Relaxed surfaces of FeCo2Si6 (Cmcm)

Miller indices refer to the conventional cell with roughly a = 5.3 Å, b = 22.7 Å, c = 3.8 Å. A slab's termination, or an adsorbate's site, needn't be the most stable one. Unless it was free, the lattice is the bulk crystal's, which may come from another functional.

A (150) slab (12 Co, 6 Fe and 36 Si atoms), relaxed in r2SCAN:
54
Lattice="3.7828 0 0 0 17.4127 0 0 0 24.3158" pbc="T T F"
Si 0.946 6.566 6.97
Si 2.837 9.498 7.572
Fe 2.837 7.201 7.928
Si 0.946 12.77 7.856
Si 2.837 16.018 8.108
Co 0.946 10.518 8.343
Si 0.946 1.785 8.363
Si 2.837 4.951 8.593
Co 2.837 13.794 8.612
Si 0.946 8.327 8.673
Co 0.946 17.002 8.87
Co 2.837 2.806 9.07
Si 2.837 11.596 9.176
Fe 0.946 6.108 9.34
Si 0.946 14.798 9.484
Si 2.837 0.602 9.757
Si 0.946 3.836 9.976
Si 2.837 6.908 10.285
Si 0.946 10.501 10.519
Si 2.837 13.592 10.88
Si 0.946 16.843 11.154
Si 2.837 2.636 11.371
Fe 2.837 11.331 11.523
Si 0.946 5.813 11.66
Co 0.946 14.597 11.806
Co 2.837 0.433 12.052
Si 2.837 9.036 12.1
Si 0.946 12.427 12.216
Co 0.946 3.617 12.264
Co 2.837 6.866 12.51
Si 2.837 15.65 12.655
Fe 0.946 10.132 12.793
Si 0.946 1.415 12.945
Si 2.837 4.62 13.161
Si 0.946 7.871 13.436
Si 2.837 10.962 13.797
Si 0.946 14.555 14.031
Si 2.837 0.214 14.34
Si 0.946 3.448 14.559
Si 2.837 6.665 14.832
Fe 2.837 15.355 14.976
Si 0.946 9.867 15.14
Co 0.946 1.244 15.246
Co 2.837 4.461 15.446
Si 2.837 13.136 15.643
Co 0.946 7.669 15.704
Si 0.946 16.512 15.723
Si 2.837 2.265 15.953
Co 2.837 10.945 15.973
Si 0.946 5.445 16.208
Fe 0.946 14.262 16.388
Si 2.837 8.693 16.46
Si 0.946 11.965 16.744
Si 2.837 14.897 17.346

A (111) slab (16 Co, 8 Fe and 48 Si atoms), relaxed in r2SCAN:
72
Lattice="6.5049 0 0 -2.1525 11.4256 0 0 0 26.0749" pbc="T T F"
Si 5.8 0.656 7.241
Si 2.733 2.343 7.496
Si -0.599 4.22 7.724
Fe 3.76 0.326 7.891
Si 2.663 6.107 7.98
Co 0.508 2.255 8.083
Si -0.539 7.975 8.224
Si 2.623 9.731 8.214
Co 3.737 4.154 8.395
Si 1.556 0.346 8.591
Co 0.478 6.003 8.629
Co 3.743 7.942 8.822
Si 4.804 2.19 8.88
Si 1.56 4.048 9.116
Fe 0.518 9.823 9.081
Si 4.803 5.937 9.364
Si 1.558 7.789 9.587
Si -1.65 9.555 9.834
Si 3.7 0.21 10.147
Si 0.501 1.957 10.374
Si 3.723 3.847 10.655
Si 0.469 5.707 10.892
Fe -0.604 11.356 10.884
Si 3.75 7.587 11.121
Co 4.802 1.848 11.159
Si 0.475 9.358 11.333
Co 1.545 3.73 11.398
Co 4.8 5.613 11.65
Si 5.898 0.009 11.69
Si 2.598 1.768 11.873
Co 1.554 7.501 11.9
Si -0.63 3.652 12.139
Fe -1.703 9.419 12.139
Si 2.622 5.506 12.38
Si -0.649 7.389 12.61
Si 2.647 9.153 12.887
Si -0.636 11.212 13.188
Si 4.812 1.55 13.464
Si 1.54 3.433 13.695
Si 4.793 5.287 13.936
Fe 3.713 10.946 13.936
Co 2.609 1.438 14.175
Si 1.565 7.171 14.202
Co 5.868 3.326 14.425
Si 4.769 8.93 14.384
Co 2.617 5.209 14.677
Si 1.535 11.007 14.742
Co -0.639 7.091 14.916
Si 0.413 1.352 14.954
Si 3.694 3.232 15.183
Fe 2.614 9.009 15.191
Si 0.44 5.092 15.42
Si 3.662 6.982 15.701
Si 0.463 8.729 15.928
Si 3.661 10.81 16.241
Si 2.605 1.15 16.488
Si 5.864 3.002 16.711
Si 2.603 4.891 16.959
Fe 1.493 10.542 16.994
Si -0.641 6.749 17.195
Co 0.42 0.997 17.252
Co 3.685 2.936 17.445
Si 2.607 8.593 17.484
Co 0.426 4.785 17.68
Si 4.702 0.964 17.851
Si -0.613 10.633 17.861
Co 3.655 6.684 17.992
Si 1.5 2.832 18.095
Fe 0.403 8.613 18.184
Si 4.761 4.719 18.351
Si 1.43 6.596 18.579
Si 4.868 8.283 18.834

A (170) slab (16 Co, 8 Fe and 48 Si atoms), relaxed in r2SCAN with the first 28 atoms held:
72
Lattice="3.7828 0 0 0 21.7077 0 0 0 26.3455" pbc="T T F"
Si 0.946 0.817 10.996
Si 2.837 19.303 11.238
Si 0.946 16.075 11.359
Si 2.837 12.752 11.791
Si 0.946 9.524 11.912
Si 2.837 6.302 12.155
Fe 0.946 13.955 12.325
Si 0.946 3.068 12.372
Co 2.837 10.688 12.596
Si 2.837 21.514 12.59
Co 0.946 7.436 12.843
Si 0.946 18.363 12.758
Co 2.837 4.198 13.068
Si 2.837 14.979 13.153
Co 0.946 0.946 13.315
Si 0.946 11.828 13.321
Si 2.837 8.566 13.539
Fe 2.837 19.386 13.586
Si 0.946 5.332 13.756
Si 2.837 2.11 13.998
Si 0.946 20.59 14.119
Si 2.837 17.267 14.551
Si 0.946 14.039 14.672
Si 2.837 10.817 14.915
Si 0.946 7.584 15.132
Fe 0.946 18.471 15.085
Si 2.837 4.322 15.35
Co 2.837 15.203 15.356
Si 0.946 9.503 7.166
Si 2.837 12.475 7.235
Co 0.946 13.664 7.816
Fe 2.837 10.333 8.01
Si 0.946 11.563 8.527
Si 2.837 14.906 8.533
Si 2.837 8.229 9.051
Si 0.946 5.042 9.299
Si 2.837 1.811 9.488
Fe 0.946 9.501 9.59
Si 0.946 20.268 9.745
Co 2.837 6.17 9.842
Si 2.837 16.991 9.829
Si 0.946 13.944 9.972
Co 0.946 2.921 10.079
Co 2.837 21.391 10.318
Si 2.837 10.451 10.383
Si 0.946 7.326 10.55
Co 0.946 18.135 10.555
Si 2.837 4.057 10.789
Fe 2.837 14.859 10.877
Si 0.946 1.228 15.533
Co 0.946 11.948 15.6
Co 2.837 8.734 15.853
Si 2.837 19.466 15.915
Co 0.946 5.492 16.071
Si 0.946 16.351 16.091
Fe 2.837 2.188 16.325
Si 2.837 13.082 16.317
Si 0.946 9.801 16.474
Si 2.837 6.597 16.618
Si 0.946 3.448 16.872
Si 2.837 0.122 17.324
Si 0.946 18.569 17.424
Si 2.837 15.331 17.696
Si 0.946 12.179 17.836
Fe 0.946 1.363 17.909
Co 2.837 19.753 18.083
Co 0.946 16.5 18.353
Co 2.837 13.212 18.592
Si 2.837 2.132 18.748
Si 0.946 20.893 18.668
Si 2.837 17.623 18.918
Si 0.946 14.438 19.172

A (010) slab (8 Co, 4 Fe and 24 Si atoms), relaxed in r2SCAN with the first 18 atoms held:
36
Lattice="3.7828 0 0 0 10.5837 0 0 0 25.4856" pbc="T T F"
Fe 0.946 0 10.786
Fe 0.946 5.292 10.786
Si 2.837 1.305 10.959
Si 2.837 3.987 10.959
Si 2.837 6.597 10.959
Si 2.837 9.279 10.959
Si 0.946 1.296 12.745
Co 2.837 2.646 12.721
Si 0.946 3.996 12.745
Si 0.946 6.588 12.745
Co 2.837 7.938 12.721
Si 0.946 9.288 12.745
Co 0.946 0 14.628
Si 2.837 1.326 14.633
Si 2.837 3.965 14.633
Co 0.946 5.292 14.628
Si 2.837 6.618 14.633
Si 2.837 9.257 14.633
Co 0.946 2.646 7.138
Si 2.837 1.326 7.242
Si 2.837 3.969 7.23
Si 0.946 1.093 8.726
Si 0.946 4.206 8.712
Si 0.946 6.722 8.868
Si 0.946 9.156 8.873
Fe 2.837 5.374 9.025
Fe 2.837 10.502 9.025
Si 0.946 1.322 16.504
Co 2.837 2.674 16.5
Si 0.946 3.897 16.47
Si 0.946 6.685 16.471
Co 2.837 7.91 16.505
Si 0.946 9.261 16.503
Si 2.837 1.282 18.239
Si 2.837 9.301 18.243
Co 0.946 0.001 18.362
